Relaxed structures: P-62m Pd2Ge(10-10) on F-43m BP(110)

3 cells of Pd2Ge(10-10) on 5 of BP(110), with [1-213] along [1-11]; the film is strained by +4.4% and −0.5% in the plane and −2.4% along its normal. The learned potential PET-MAD placed the film on the substrate, for up to three pairs of terminations. DFT then relaxed up to 6 Å on each side of the interface, with the rest of the substrate held and the rest of the film rigid, and the same atoms of each slab alone.

The interface (70 B, 18 Ge, 70 P and 36 Pd atoms), relaxed in r2SCAN+rVV10:
194
Lattice="-6.4021 4.527 0 -3.201 -9.0539 0 0 0 46.08" pbc="T T F"
P -3.201 -7.967 6.859
P -6.402 -3.44 6.859
P -3.201 -3.44 6.859
P -6.402 1.087 6.859
P -3.201 1.087 6.859
B -4.801 -7.025 7.33
B -8.002 -2.498 7.33
B -4.801 -2.498 7.33
B -1.599 -2.498 7.33
B -4.801 2.029 7.33
B -3.201 -9.05 8.578
P -8.002 -5.627 8.6
P -4.801 -5.627 8.6
B -6.402 -4.523 8.578
B -3.201 -4.523 8.578
P -8.002 -1.1 8.6
P -4.801 -1.1 8.6
P -1.6 -1.1 8.6
B -6.402 0.004 8.578
B -3.201 0.004 8.578
P -3.2 -7.926 10.198
B -4.801 -6.792 10.211
P -6.401 -3.399 10.198
P -3.2 -3.399 10.198
B -8.002 -2.265 10.211
B -4.801 -2.265 10.211
B -1.599 -2.265 10.211
P -6.401 1.128 10.198
P -3.2 1.128 10.198
B -4.801 2.262 10.211
P -4.802 -5.659 11.804
B -6.402 -4.527 11.804
B -3.201 -4.527 11.804
P -8.003 -1.132 11.804
P -4.802 -1.132 11.804
P -1.601 -1.132 11.804
B -6.402 0 11.804
B -3.201 0 11.804
B 0 0 11.804
P -4.802 3.395 11.804
P -3.201 -7.922 13.405
B -4.802 -6.79 13.405
P -6.402 -3.395 13.405
P -3.201 -3.395 13.405
B -8.003 -2.264 13.405
B -4.802 -2.264 13.405
B -1.6 -2.264 13.405
P -6.402 1.132 13.405
P -3.201 1.132 13.405
B -4.802 2.263 13.405
P -4.802 -5.659 15.005
B -6.402 -4.527 15.005
B -3.201 -4.527 15.005
P -8.003 -1.132 15.005
P -4.802 -1.132 15.005
P -1.601 -1.132 15.005
B -6.402 0 15.005
B -3.201 0 15.005
B 0 0 15.005
P -4.802 3.395 15.005
P -3.201 -7.922 16.606
B -4.802 -6.79 16.606
P -6.402 -3.395 16.606
P -3.201 -3.395 16.606
B -8.003 -2.264 16.606
B -4.802 -2.264 16.606
B -1.6 -2.264 16.606
P -6.402 1.132 16.606
P -3.201 1.132 16.606
B -4.802 2.263 16.606
P -4.802 -5.659 18.206
B -6.402 -4.527 18.206
B -3.201 -4.527 18.206
P -8.003 -1.132 18.206
P -4.802 -1.132 18.206
P -1.601 -1.132 18.206
B -6.402 0 18.206
B -3.201 0 18.206
B 0 0 18.206
P -4.802 3.395 18.206
P -3.201 -7.922 19.807
B -4.802 -6.79 19.807
P -6.402 -3.395 19.807
P -3.201 -3.395 19.807
B -8.003 -2.264 19.807
B -4.802 -2.264 19.807
B -1.6 -2.264 19.807
P -6.402 1.132 19.807
P -3.201 1.132 19.807
B -4.802 2.263 19.807
P -4.802 -5.659 21.407
B -6.402 -4.527 21.407
B -3.201 -4.527 21.407
P -8.003 -1.132 21.407
P -4.802 -1.132 21.407
P -1.601 -1.132 21.407
B -6.402 0 21.407
B -3.201 0 21.407
B 0 0 21.407
P -4.802 3.395 21.407
P -3.201 -7.921 23.014
B -4.797 -6.789 23.004
P -6.4 -3.391 23
P -3.199 -3.394 23.016
B -8 -2.261 23.002
B -4.796 -2.261 23.007
B -1.601 -2.262 23.007
P -6.399 1.133 23.008
P -3.199 1.139 23.013
B -4.803 2.269 23.013
P -4.802 -5.652 24.599
P -8.008 -5.645 24.617
B -6.4 -4.529 24.587
B -3.195 -4.531 24.619
P -7.998 -1.127 24.6
P -4.787 -1.127 24.614
P -1.599 -1.132 24.617
B -6.39 0.004 24.606
B -3.197 0.006 24.617
B -0.008 0.005 24.624
P -3.212 -7.901 26.237
B -4.806 -6.775 26.192
P -6.393 -3.378 26.166
P -3.182 -3.414 26.249
B -7.994 -2.292 26.157
B -4.777 -2.289 26.189
B -1.589 -2.305 26.19
P -6.386 1.133 26.216
P -3.222 1.197 26.231
B -4.81 2.31 26.238
B -3.235 -0.157 27.571
B -6.413 -0.068 27.733
P -4.826 -5.605 27.785
P -7.992 -5.548 27.836
B -3.138 -4.634 27.784
B -6.381 -4.446 27.756
P -7.946 -1.238 27.777
P -1.606 -1.112 27.775
B -0.034 -0.01 27.778
P -4.822 -1.185 27.852
Pd -5.169 -3.281 29.265
Ge -6.353 1.006 29.536
Pd -2.17 -2.419 29.62
Ge -5.331 -6.808 29.763
Pd -7.951 -2.6 29.767
Pd -0.847 0.176 29.93
Pd -4.563 2.544 29.9
Ge -2.732 -4.851 29.987
Pd -4.411 -0.681 30.202
Ge -5.863 -2.46 31.44
Pd -6.048 -4.957 31.476
Ge -8.513 -4.415 31.473
Pd -3.642 -6.448 31.59
Pd -7.084 -0.276 31.631
Pd -6.585 2.44 31.717
Pd -3.446 -3.451 31.844
Ge -2.488 -1.047 31.766
Pd -3.563 1.311 32.093
Pd -7.736 -2.647 33.111
Pd -4.598 -1.103 33.119
Pd -0.998 0.372 33.098
Ge -5.433 -6.313 33.537
Ge -2.438 -4.939 33.561
Ge -5.661 1.113 33.551
Pd -8.038 -5.438 33.753
Pd -5.18 -3.72 33.977
Pd -1.902 -2.24 33.971
Pd -3.5 -6.77 35.004
Pd -6.701 -0.734 35.004
Pd -3.5 0.775 35.004
Ge -7.191 -3.427 35.404
Ge -3.99 -1.918 35.404
Ge -0.789 -0.409 35.404
Pd -6.099 -5.624 35.819
Pd -2.898 -4.115 35.819
Pd -6.099 1.921 35.819
Pd -8.059 -1.978 37.153
Pd -4.858 -0.469 37.153
Pd -1.657 1.04 37.153
Pd -8.508 -4.835 37.303
Pd -5.307 -3.326 37.303
Pd -2.106 -1.817 37.303
Ge -4.085 -5.67 37.371
Ge -7.287 0.366 37.371
Ge -4.085 1.875 37.371
Pd -6.084 -5.642 38.84
Pd -2.883 -4.133 38.84
Pd -6.084 1.903 38.84
Ge -7.279 -3.451 39.088
Ge -4.078 -1.942 39.088
Ge -0.877 -0.433 39.088
Pd -3.256 -7.179 39.27
Pd -6.457 -1.143 39.27
Pd -3.256 0.366 39.27

The strained slab of P-62m Pd2Ge(10-10) alone (18 Ge and 36 Pd atoms), relaxed in r2SCAN+rVV10:
54
Lattice="-6.4021 4.527 0 -3.201 -9.0539 0 0 0 23.04" pbc="T T F"
Pd -8.037 -5.63 6.716
Pd -4.837 -4.121 6.716
Pd -1.635 -2.612 6.716
Ge -5.667 -6.431 6.887
Ge -2.466 -4.922 6.887
Ge -5.667 1.114 6.887
Pd -7.666 -2.559 7.18
Pd -4.465 -1.05 7.18
Pd -1.264 0.459 7.18
Ge -8.856 -4.124 8.626
Ge -5.655 -2.615 8.626
Ge -2.454 -1.106 8.626
Pd -3.708 -6.285 8.694
Pd -6.909 -0.249 8.694
Pd -3.708 1.26 8.694
Pd -6.426 -4.959 8.833
Pd -3.225 -3.45 8.833
Pd -6.426 2.586 8.833
Pd -7.677 -2.555 10.173
Pd -4.476 -1.046 10.173
Pd -1.275 0.463 10.173
Ge -5.599 -6.402 10.591
Ge -2.398 -4.893 10.591
Ge -5.599 1.142 10.591
Pd -8.28 -5.202 10.998
Pd -5.079 -3.693 10.998
Pd -1.878 -2.184 10.998
Pd -3.485 -6.719 12.043
Pd -6.686 -0.683 12.043
Pd -3.485 0.826 12.043
Ge -7.177 -3.376 12.443
Ge -3.976 -1.867 12.443
Ge -0.775 -0.358 12.443
Pd -6.085 -5.573 12.858
Pd -2.884 -4.064 12.858
Pd -6.085 1.972 12.858
Pd -8.044 -1.927 14.192
Pd -4.843 -0.418 14.192
Pd -1.642 1.091 14.192
Pd -8.494 -4.785 14.342
Pd -5.293 -3.276 14.342
Pd -2.092 -1.767 14.342
Ge -4.071 -5.619 14.41
Ge -7.272 0.417 14.41
Ge -4.071 1.926 14.41
Pd -6.07 -5.591 15.879
Pd -2.869 -4.082 15.879
Pd -6.07 1.954 15.879
Ge -7.265 -3.4 16.127
Ge -4.064 -1.891 16.127
Ge -0.863 -0.382 16.127
Pd -3.242 -7.128 16.309
Pd -6.443 -1.092 16.309
Pd -3.242 0.417 16.309

The interface (70 B, 18 Ge, 70 P and 36 Pd atoms), relaxed in r2SCAN+rVV10:
194
Lattice="-6.4021 4.527 0 -3.201 -9.0539 0 0 0 46.08" pbc="T T F"
P -3.201 -7.967 6.879
P -6.402 -3.44 6.879
P -3.201 -3.44 6.879
P -6.402 1.087 6.879
P -3.201 1.087 6.879
B -4.801 -7.025 7.349
B -8.002 -2.498 7.349
B -4.801 -2.498 7.349
B -1.599 -2.498 7.349
B -4.801 2.029 7.349
B -3.201 -9.05 8.597
P -8.002 -5.627 8.62
P -4.801 -5.627 8.62
B -6.402 -4.523 8.597
B -3.201 -4.523 8.597
P -8.002 -1.1 8.62
P -4.801 -1.1 8.62
P -1.6 -1.1 8.62
B -6.402 0.004 8.597
B -3.201 0.004 8.597
P -3.2 -7.926 10.217
B -4.801 -6.792 10.23
P -6.401 -3.399 10.217
P -3.2 -3.399 10.217
B -8.002 -2.265 10.23
B -4.801 -2.265 10.23
B -1.599 -2.265 10.23
P -6.401 1.128 10.217
P -3.2 1.128 10.217
B -4.801 2.262 10.23
P -4.802 -5.659 11.824
B -6.402 -4.527 11.824
B -3.201 -4.527 11.824
P -8.003 -1.132 11.824
P -4.802 -1.132 11.824
P -1.601 -1.132 11.824
B -6.402 0 11.824
B -3.201 0 11.824
B 0 0 11.824
P -4.802 3.395 11.824
P -3.201 -7.922 13.424
B -4.802 -6.79 13.424
P -6.402 -3.395 13.424
P -3.201 -3.395 13.424
B -8.003 -2.264 13.424
B -4.802 -2.264 13.424
B -1.6 -2.264 13.424
P -6.402 1.132 13.424
P -3.201 1.132 13.424
B -4.802 2.263 13.424
P -4.802 -5.659 15.025
B -6.402 -4.527 15.025
B -3.201 -4.527 15.025
P -8.003 -1.132 15.025
P -4.802 -1.132 15.025
P -1.601 -1.132 15.025
B -6.402 0 15.025
B -3.201 0 15.025
B 0 0 15.025
P -4.802 3.395 15.025
P -3.201 -7.922 16.625
B -4.802 -6.79 16.625
P -6.402 -3.395 16.625
P -3.201 -3.395 16.625
B -8.003 -2.264 16.625
B -4.802 -2.264 16.625
B -1.6 -2.264 16.625
P -6.402 1.132 16.625
P -3.201 1.132 16.625
B -4.802 2.263 16.625
P -4.802 -5.659 18.226
B -6.402 -4.527 18.226
B -3.201 -4.527 18.226
P -8.003 -1.132 18.226
P -4.802 -1.132 18.226
P -1.601 -1.132 18.226
B -6.402 0 18.226
B -3.201 0 18.226
B 0 0 18.226
P -4.802 3.395 18.226
P -3.201 -7.922 19.826
B -4.802 -6.79 19.826
P -6.402 -3.395 19.826
P -3.201 -3.395 19.826
B -8.003 -2.264 19.826
B -4.802 -2.264 19.826
B -1.6 -2.264 19.826
P -6.402 1.132 19.826
P -3.201 1.132 19.826
B -4.802 2.263 19.826
P -4.802 -5.659 21.427
B -6.402 -4.527 21.427
B -3.201 -4.527 21.427
P -8.003 -1.132 21.427
P -4.802 -1.132 21.427
P -1.601 -1.132 21.427
B -6.402 0 21.427
B -3.201 0 21.427
B 0 0 21.427
P -4.802 3.395 21.427
P -3.207 -7.92 23.033
B -4.806 -6.789 23.022
P -6.404 -3.394 23.039
P -3.199 -3.396 23.037
B -8.008 -2.265 23.037
B -4.803 -2.269 23.037
B -1.599 -2.264 23.021
P -6.402 1.131 23.015
P -3.207 1.129 23.025
B -4.802 2.264 23.013
P -4.8 -5.652 24.617
P -8.001 -5.646 24.602
B -9.598 -4.518 24.643
B -6.404 -4.518 24.646
B -3.205 -4.531 24.642
P -8.006 -1.136 24.65
P -1.608 -1.129 24.619
B -6.415 -0.016 24.598
B -3.21 -0.014 24.624
P -4.816 -1.144 24.653
B -4.804 2.232 26.129
B -4.789 -6.8 26.182
B -1.618 -2.292 26.192
P -6.412 1.151 26.151
P -3.189 1.15 26.195
P -3.181 -7.899 26.269
P -6.439 -3.431 26.307
P -3.227 -3.406 26.262
B -4.822 -2.313 26.281
B -7.994 -2.242 26.294
P -1.589 -1.085 27.717
B -6.363 0.057 27.714
P -4.868 -5.747 27.805
B -6.485 -4.686 27.842
P -4.779 -1.012 27.768
B -3.156 0.047 27.782
P -4.89 3.215 27.796
B -6.376 4.455 27.768
B -3.281 -4.518 27.857
P -7.964 -1.02 27.868
Pd -5.433 1.292 29.28
Pd -2.462 1.611 29.352
Pd -3.164 -6.021 29.579
Ge -6.814 -3.966 29.784
Ge -3.669 -3.457 29.828
Ge -0.938 -1.881 29.822
Pd -9.437 -4.104 29.922
Pd -3.713 -0.895 29.853
Pd -6.772 -1.44 30.13
Pd -5.112 -5.045 31.334
Pd -1.711 -3.593 31.421
Pd -4.733 2.777 31.391
Ge -5.384 0.162 31.66
Ge -2.499 1.531 31.763
Ge -2.41 -6.032 31.863
Pd -4.521 -2.268 32.043
Pd -1.417 -0.692 31.963
Pd -7.589 -3.579 32.081
Ge -5.694 3.854 33.507
Pd -3.727 -7.448 33.563
Pd -3.271 -4.588 33.62
Ge -5.665 -3.752 33.63
Ge -2.45 -2.258 33.583
Pd -3.709 0.103 33.628
Pd -6.365 1.488 33.563
Pd -6.43 -6.092 33.675
Pd -6.899 -1.299 33.654
Pd -7.687 -3.686 35.103
Pd -4.486 -2.177 35.103
Pd -1.285 -0.668 35.103
Ge -2.423 -5.985 35.472
Ge -5.624 0.051 35.472
Ge -2.423 1.56 35.472
Pd -5.026 -4.913 35.824
Pd -1.825 -3.404 35.824
Pd -5.026 2.632 35.824
Pd -3.517 -7.8 36.92
Pd -6.718 -1.764 36.92
Pd -3.517 -0.255 36.92
Ge -7.187 -4.427 37.371
Ge -3.986 -2.918 37.371
Ge -0.785 -1.409 37.371
Pd -6.083 -6.682 37.775
Pd -2.882 -5.173 37.775
Pd -6.083 0.863 37.775
Pd -5.307 -4.284 38.928
Pd -2.106 -2.775 38.928
Pd -5.307 3.261 38.928
Pd -8.118 -2.964 39.13
Pd -4.917 -1.455 39.13
Pd -1.716 0.054 39.13
Ge -4.097 -6.681 39.262
Ge -7.298 -0.645 39.262
Ge -4.097 0.864 39.262

The strained slab of P-62m Pd2Ge(10-10) alone (18 Ge and 36 Pd atoms), relaxed in r2SCAN+rVV10:
54
Lattice="-6.4021 4.527 0 -3.201 -9.0539 0 0 0 23.04" pbc="T T F"
Pd -2.713 -5.027 6.607
Pd -6.349 -6.755 6.679
Pd -6.407 0.886 6.67
Ge -7.029 -4.434 7.031
Ge -4.118 -3.02 7.005
Ge -0.882 -1.351 7.003
Pd -6.616 -1.882 7.314
Pd -3.402 -0.482 7.352
Pd -3.594 -7.705 7.531
Pd -5.237 2.803 8.418
Pd -4.978 -4.98 8.506
Pd -2.028 -3.194 8.499
Ge -5.538 0.127 8.74
Ge -2.3 -5.897 8.787
Ge -2.509 1.548 8.828
Pd -7.695 -3.652 9.255
Pd -4.595 -2.162 9.287
Pd -1.345 -0.598 9.317
Pd -6.498 -6.134 10.701
Pd -3.219 -4.619 10.72
Ge -5.674 -3.803 10.731
Ge -2.511 -2.242 10.744
Pd -6.44 1.406 10.679
Ge -5.706 3.803 10.719
Pd -3.761 -7.366 10.783
Pd -6.966 -1.351 10.76
Pd -3.771 0.148 10.763
Pd -7.717 -3.694 12.234
Pd -4.516 -2.185 12.234
Pd -1.315 -0.676 12.234
Ge -2.454 -5.994 12.603
Ge -5.655 0.042 12.603
Ge -2.454 1.551 12.603
Pd -5.056 -4.921 12.955
Pd -1.855 -3.412 12.955
Pd -5.056 2.623 12.955
Pd -3.547 -7.809 14.051
Pd -6.748 -1.773 14.051
Pd -3.547 -0.264 14.051
Ge -7.217 -4.435 14.502
Ge -4.016 -2.926 14.502
Ge -0.815 -1.417 14.502
Pd -6.113 -6.69 14.905
Pd -2.912 -5.181 14.905
Pd -6.113 0.855 14.905
Pd -5.338 -4.293 16.059
Pd -2.137 -2.784 16.059
Pd -5.338 3.252 16.059
Pd -8.148 -2.972 16.261
Pd -4.947 -1.463 16.261
Pd -1.746 0.046 16.261
Ge -4.127 -6.689 16.393
Ge -7.328 -0.653 16.393
Ge -4.127 0.856 16.393

The interface (70 B, 18 Ge, 70 P and 36 Pd atoms), relaxed in r2SCAN+rVV10:
194
Lattice="-6.4021 4.527 0 -3.201 -9.0539 0 0 0 46.08" pbc="T T F"
P -3.201 -7.967 6.752
P -6.402 -3.44 6.752
P -3.201 -3.44 6.752
P -6.402 1.087 6.752
P -3.201 1.087 6.752
B -4.801 -7.025 7.223
B -8.002 -2.498 7.223
B -4.801 -2.498 7.223
B -1.599 -2.498 7.223
B -4.801 2.029 7.223
B -3.201 -9.05 8.47
P -8.002 -5.627 8.493
P -4.801 -5.627 8.493
B -6.402 -4.523 8.47
B -3.201 -4.523 8.47
P -8.002 -1.1 8.493
P -4.801 -1.1 8.493
P -1.6 -1.1 8.493
B -6.402 0.004 8.47
B -3.201 0.004 8.47
P -3.2 -7.926 10.091
B -4.801 -6.792 10.103
P -6.401 -3.399 10.091
P -3.2 -3.399 10.091
B -8.002 -2.265 10.103
B -4.801 -2.265 10.103
B -1.599 -2.265 10.103
P -6.401 1.128 10.091
P -3.2 1.128 10.091
B -4.801 2.262 10.103
P -4.802 -5.659 11.697
B -6.402 -4.527 11.697
B -3.201 -4.527 11.697
P -8.003 -1.132 11.697
P -4.802 -1.132 11.697
P -1.601 -1.132 11.697
B -6.402 0 11.697
B -3.201 0 11.697
B 0 0 11.697
P -4.802 3.395 11.697
P -3.201 -7.922 13.297
B -4.802 -6.79 13.297
P -6.402 -3.395 13.297
P -3.201 -3.395 13.297
B -8.003 -2.264 13.297
B -4.802 -2.264 13.297
B -1.6 -2.264 13.297
P -6.402 1.132 13.297
P -3.201 1.132 13.297
B -4.802 2.263 13.297
P -4.802 -5.659 14.898
B -6.402 -4.527 14.898
B -3.201 -4.527 14.898
P -8.003 -1.132 14.898
P -4.802 -1.132 14.898
P -1.601 -1.132 14.898
B -6.402 0 14.898
B -3.201 0 14.898
B 0 0 14.898
P -4.802 3.395 14.898
P -3.201 -7.922 16.498
B -4.802 -6.79 16.498
P -6.402 -3.395 16.498
P -3.201 -3.395 16.498
B -8.003 -2.264 16.498
B -4.802 -2.264 16.498
B -1.6 -2.264 16.498
P -6.402 1.132 16.498
P -3.201 1.132 16.498
B -4.802 2.263 16.498
P -4.802 -5.659 18.099
B -6.402 -4.527 18.099
B -3.201 -4.527 18.099
P -8.003 -1.132 18.099
P -4.802 -1.132 18.099
P -1.601 -1.132 18.099
B -6.402 0 18.099
B -3.201 0 18.099
B 0 0 18.099
P -4.802 3.395 18.099
P -3.201 -7.922 19.699
B -4.802 -6.79 19.699
P -6.402 -3.395 19.699
P -3.201 -3.395 19.699
B -8.003 -2.264 19.699
B -4.802 -2.264 19.699
B -1.6 -2.264 19.699
P -6.402 1.132 19.699
P -3.201 1.132 19.699
B -4.802 2.263 19.699
P -4.802 -5.659 21.3
B -6.402 -4.527 21.3
B -3.201 -4.527 21.3
P -8.003 -1.132 21.3
P -4.802 -1.132 21.3
P -1.601 -1.132 21.3
B -6.402 0 21.3
B -3.201 0 21.3
B 0 0 21.3
P -4.802 3.395 21.3
P -3.208 -7.927 22.904
B -4.808 -6.795 22.884
P -6.412 -3.394 22.904
P -3.206 -3.398 22.908
B -8.011 -2.264 22.904
B -4.808 -2.27 22.91
B -1.604 -2.269 22.901
P -6.404 1.128 22.902
P -3.207 1.128 22.895
B -4.803 2.262 22.9
P -4.816 -5.656 24.466
B -6.407 -4.519 24.508
B -3.216 -4.533 24.508
P -8.008 -1.135 24.515
P -4.811 -1.142 24.524
P -1.62 -1.145 24.514
B -6.41 -0.011 24.495
B -3.222 -0.021 24.485
B -0.006 -0.012 24.51
P -4.811 3.398 24.504
B -4.825 -6.842 25.989
P -3.205 -7.892 26.091
P -6.389 -3.383 26.131
B -7.989 -2.263 26.122
B -1.639 -2.329 26.098
P -6.43 1.113 26.095
P -3.231 1.132 26.066
B -4.834 2.228 26.084
P -3.248 -3.436 26.151
B -4.807 -2.255 26.161
P -4.839 -5.854 27.61
P -8.032 -5.579 27.588
B -6.347 -4.608 27.636
P -1.644 -1.103 27.64
B -3.192 -0.012 27.606
B -0.042 -0.03 27.581
B -3.252 -4.702 27.657
B -6.433 0.026 27.693
P -8.001 -1.171 27.768
P -4.831 -1.074 27.806
Pd -1.997 1.322 29.267
Pd -5.872 -3.297 29.434
Ge -6.361 1.254 29.49
Ge -3.429 -3.954 29.599
Pd -5.896 3.863 29.729
Ge -6.51 -5.632 29.78
Pd -8.546 -2.341 29.767
Pd -2.073 -1.869 29.789
Pd -4.919 -0.873 30.223
Pd -7.843 0.118 31.094
Pd -4.439 1.709 31.091
Pd -4.386 -5.726 31.164
Ge -3.462 -8.088 31.479
Ge -6.712 -2.064 31.502
Ge -2.934 -0.264 31.522
Pd -3.866 -3.039 31.905
Pd -7.097 -4.632 31.973
Pd -7.009 2.692 32.134
Pd -5.609 -0.023 33.011
Pd -2.33 -6.086 33.114
Pd -2.353 1.595 33.112
Ge -4.9 -4.927 33.449
Ge -1.813 -3.542 33.45
Ge -4.891 2.54 33.452
Pd -9.299 -4.269 33.763
Pd -6.066 -2.752 33.769
Pd -2.895 -1.23 33.771
Pd -4.129 -6.371 35.338
Pd -6.825 -5.118 35.264
Pd -3.624 -3.609 35.264
Ge -8.095 -2.693 35.285
Ge -4.894 -1.184 35.285
Pd -7.33 -0.335 35.338
Ge -1.692 0.325 35.285
Pd -4.129 1.174 35.338
Pd -6.825 2.427 35.264
Pd -9.255 -4.301 36.734
Pd -6.054 -2.792 36.734
Pd -2.853 -1.283 36.734
Ge -4.985 -5.012 37.217
Ge -1.784 -3.503 37.217
Ge -4.985 2.533 37.217
Pd -2.232 -6.195 37.575
Pd -5.433 -0.159 37.575
Pd -2.232 1.35 37.575
Pd -7.108 -4.594 38.589
Pd -3.907 -3.085 38.589
Pd -0.706 -1.577 38.589
Ge -3.346 -8.054 39.022
Ge -6.547 -2.018 39.022
Ge -3.346 -0.509 39.022
Pd -4.39 -5.828 39.365
Pd -7.591 0.208 39.365
Pd -4.39 1.717 39.365

The strained slab of P-62m Pd2Ge(10-10) alone (18 Ge and 36 Pd atoms), relaxed in r2SCAN+rVV10:
54
Lattice="-6.4021 4.527 0 -3.201 -9.0539 0 0 0 23.04" pbc="T T F"
Ge -6.531 -5.853 6.682
Ge -3.33 -4.344 6.682
Pd -5.718 -3.516 6.745
Pd -2.517 -2.007 6.745
Ge -6.531 1.692 6.682
Pd -5.718 4.029 6.745
Pd -8.547 -2.177 6.962
Pd -5.346 -0.668 6.962
Pd -2.145 0.841 6.962
Pd -4.551 -5.854 8.156
Pd -7.753 0.182 8.156
Pd -4.551 1.691 8.156
Ge -3.443 -8.109 8.511
Ge -6.645 -2.073 8.511
Ge -3.443 -0.564 8.511
Pd -7.102 -4.757 8.99
Pd -3.901 -3.248 8.99
Pd -0.7 -1.739 8.99
Pd -2.39 -6.131 10.087
Pd -5.591 -0.095 10.087
Pd -2.39 1.414 10.087
Ge -4.997 -5.048 10.462
Ge -1.796 -3.539 10.462
Ge -4.997 2.497 10.462
Pd -9.346 -4.315 10.777
Pd -6.145 -2.806 10.777
Pd -2.944 -1.297 10.777
Pd -6.889 -5.169 12.278
Pd -3.688 -3.66 12.278
Ge -8.158 -2.744 12.299
Ge -4.957 -1.235 12.299
Ge -1.756 0.274 12.299
Pd -6.889 2.376 12.278
Pd -4.192 -6.422 12.351
Pd -7.393 -0.386 12.351
Pd -4.192 1.123 12.351
Pd -9.319 -4.352 13.748
Pd -6.118 -2.843 13.748
Pd -2.917 -1.334 13.748
Ge -5.048 -5.063 14.231
Ge -1.847 -3.554 14.231
Ge -5.048 2.482 14.231
Pd -2.296 -6.246 14.588
Pd -5.497 -0.21 14.588
Pd -2.296 1.299 14.588
Pd -7.171 -4.645 15.603
Pd -3.97 -3.136 15.603
Pd -0.769 -1.628 15.603
Ge -3.41 -8.105 16.036
Ge -6.611 -2.069 16.036
Ge -3.41 -0.56 16.036
Pd -4.454 -5.879 16.378
Pd -7.655 0.157 16.378
Pd -4.454 1.666 16.378
